Relaxed surfaces of La2CuO4 (Cmce)

Miller indices refer to the conventional cell with roughly a = 5.3 Å, b = 13.1 Å, c = 5.4 Å. A slab's termination, or an adsorbate's site, needn't be the most stable one. Unless it was free, the lattice is the bulk crystal's, which may come from another functional.

A (110) slab (12 Cu, 24 La and 48 O atoms), relaxed in r2SCAN:
84
Lattice="7.0897 0 0 0 10.9103 0 0 0 30.4437" pbc="T T F"
O 3.487 2.084 8.331
Cu 1.847 2.886 8.291
La 2.534 5.843 8.743
La 2.674 10.771 8.773
O 0.593 4.108 8.874
O 3.314 8.02 9.021
O 0.684 1.425 9.098
O 0.501 6.92 9.084
O 0.624 9.621 9.145
La 5.45 2.811 9.48
O 4.517 4.962 9.619
La 5.601 8.336 9.595
O 4.704 10.586 9.724
Cu 7.015 5.478 10.139
Cu 7.075 0.067 10.206
La 1.699 8.217 11.042
La 1.629 2.662 11.168
O 2.186 5.772 11.238
O 2.22 0.207 11.28
O 6.439 1.405 11.368
O 6.392 6.834 11.422
O 6.673 4.102 11.468
O 6.681 9.595 11.55
O 3.808 2.912 11.924
La 4.369 5.384 12.039
O 3.789 8.446 12.094
La 4.398 10.867 12.108
Cu 6.027 2.747 12.696
Cu 6.027 8.193 12.733
La 0.672 5.556 13.417
La 0.688 0.027 13.486
O 1.258 2.454 13.606
O 1.201 7.946 13.709
O 5.526 1.376 13.943
O 5.705 4.108 14.006
O 5.514 6.814 13.966
O 5.718 9.546 14.059
O 2.804 5.189 14.303
O 2.811 10.649 14.39
La 3.406 2.8 14.546
La 3.392 8.229 14.544
Cu 5.091 0 15.222
Cu 5.091 5.455 15.222
La 6.789 2.681 15.9
La 6.775 8.111 15.898
O 0.281 0.262 16.053
O 0.287 5.721 16.141
O 4.463 1.364 16.385
O 4.476 6.802 16.438
O 4.667 4.096 16.477
O 4.655 9.534 16.501
O 1.89 2.964 16.735
O 1.833 8.457 16.838
La 2.419 5.354 17.026
La 2.404 10.883 16.958
Cu 4.154 2.717 17.711
Cu 4.154 8.163 17.748
La 5.783 0.043 18.336
O 6.392 2.464 18.35
La 5.812 5.526 18.405
O 6.373 7.998 18.52
O 3.5 1.316 18.894
O 3.789 4.076 19.022
O 3.508 6.808 18.976
O 3.742 9.505 19.076
O 0.906 5.138 19.206
O 0.871 10.703 19.164
La 1.462 8.248 19.276
La 1.392 2.693 19.402
Cu 3.106 10.843 20.237
Cu 3.166 5.432 20.305
O 5.477 0.324 20.72
La 4.58 2.575 20.849
O 5.664 5.948 20.825
La 4.731 8.099 20.964
O 2.468 1.289 21.299
O 2.407 9.485 21.346
O 6.867 2.89 21.423
O 2.591 3.99 21.36
O 2.498 6.802 21.569
La 0.417 0.139 21.671
La 0.558 5.068 21.7
O 6.694 8.826 22.113
Cu 1.244 8.024 22.152

A (110) slab (6 Cu, 12 La and 24 O atoms), relaxed in r2SCAN with the first 14 atoms held:
42
Lattice="5.4551 0 0 0 7.0897 0 0 0 29.7581" pbc="T T F"
Cu 2.728 6.09 12.755
La 5.394 0.693 13.44
O 3.01 1.261 13.67
O 4.091 5.47 13.94
O 1.364 5.71 14.037
O 0.282 2.83 14.306
La 2.667 3.398 14.536
Cu 0 5.091 15.222
La 2.789 6.783 15.907
O 5.173 0.261 16.138
O 4.091 4.471 16.407
O 1.364 4.711 16.504
O 2.445 1.831 16.773
La 0.061 2.399 17.004
Cu 2.448 1.835 8.24
O 3.136 3.541 8.409
O 1.263 0.533 8.837
La 5.276 2.664 8.791
O 3.921 0.663 9.125
La 2.587 5.598 9.503
O 0.396 4.667 9.694
Cu 5.393 7.063 10.142
La 2.754 1.661 11.183
O 5.197 2.23 11.257
O 4.075 6.473 11.436
O 1.359 6.728 11.509
O 2.513 3.796 11.977
La 0.069 4.419 12.092
Cu 2.728 4.126 17.709
La 5.388 5.828 18.36
O 2.937 6.319 18.458
O 4.118 3.507 18.912
O 1.339 3.753 19.014
O 0.219 0.91 19.175
La 2.702 1.376 19.507
Cu 0.009 3.164 20.204
La 2.803 4.742 20.814
O 5.027 5.595 20.768
O 4.156 2.478 21.282
O 1.348 2.633 21.317
O 2.302 6.926 21.398
La 0.109 0.539 21.666

A (131) slab (8 Cu, 16 La and 32 O atoms), relaxed in r2SCAN:
56
Lattice="7.6227 0 0 -2.0446 8.7087 0 0 0 27.1681" pbc="T T F"
O -0.081 4.435 8.194
O 3.726 0.613 8.328
O 3.748 6.435 8.422
Cu 3.752 2.425 9.116
Cu -0.072 2.693 9.136
La 1.907 5.091 9.065
La 5.541 5.09 9.09
O 1.861 2.587 9.277
O 5.63 2.625 9.27
La 3.482 8.522 9.458
La -0.053 8.706 9.691
O -0.074 1.138 10.391
O 1.534 6.936 10.451
O 5.988 6.783 10.574
O 3.665 4.291 10.692
O 3.774 1.352 10.94
O 0.037 4.099 11.203
La 5.703 2.619 11.878
La 1.851 2.692 11.887
O 3.68 8.533 12.001
Cu 5.564 8.707 12.049
Cu 3.821 0.021 12.235
O 1.881 0.159 12.215
La -0.112 6.098 12.344
La 3.732 6.009 12.46
O 5.433 4.526 13.227
O 2.138 4.344 13.517
O 1.818 7.395 13.574
O 5.62 7.522 13.594
O -0.279 1.864 13.651
O 4.049 1.682 13.941
La 5.75 0.199 14.708
La 1.971 0.11 14.824
Cu 5.661 6.188 14.933
O -0.022 6.049 14.953
Cu 1.874 6.21 15.119
O 3.757 6.384 15.167
La 0.008 3.516 15.281
La 3.779 3.589 15.29
O 1.822 2.109 15.965
O 5.708 4.856 16.228
O 5.817 1.917 16.476
O 1.449 8.134 16.594
O -1.719 7.981 16.717
O 1.934 5.07 16.777
La -0.133 6.211 17.477
La 3.956 6.395 17.71
O -0.001 3.622 17.891
O 3.852 3.583 17.898
Cu 1.931 3.515 18.032
La -0.048 1.117 18.103
La 3.941 1.119 18.078
Cu 5.73 3.783 18.052
O 3.689 8.482 18.746
O 5.756 5.596 18.84
O 1.94 1.773 18.974
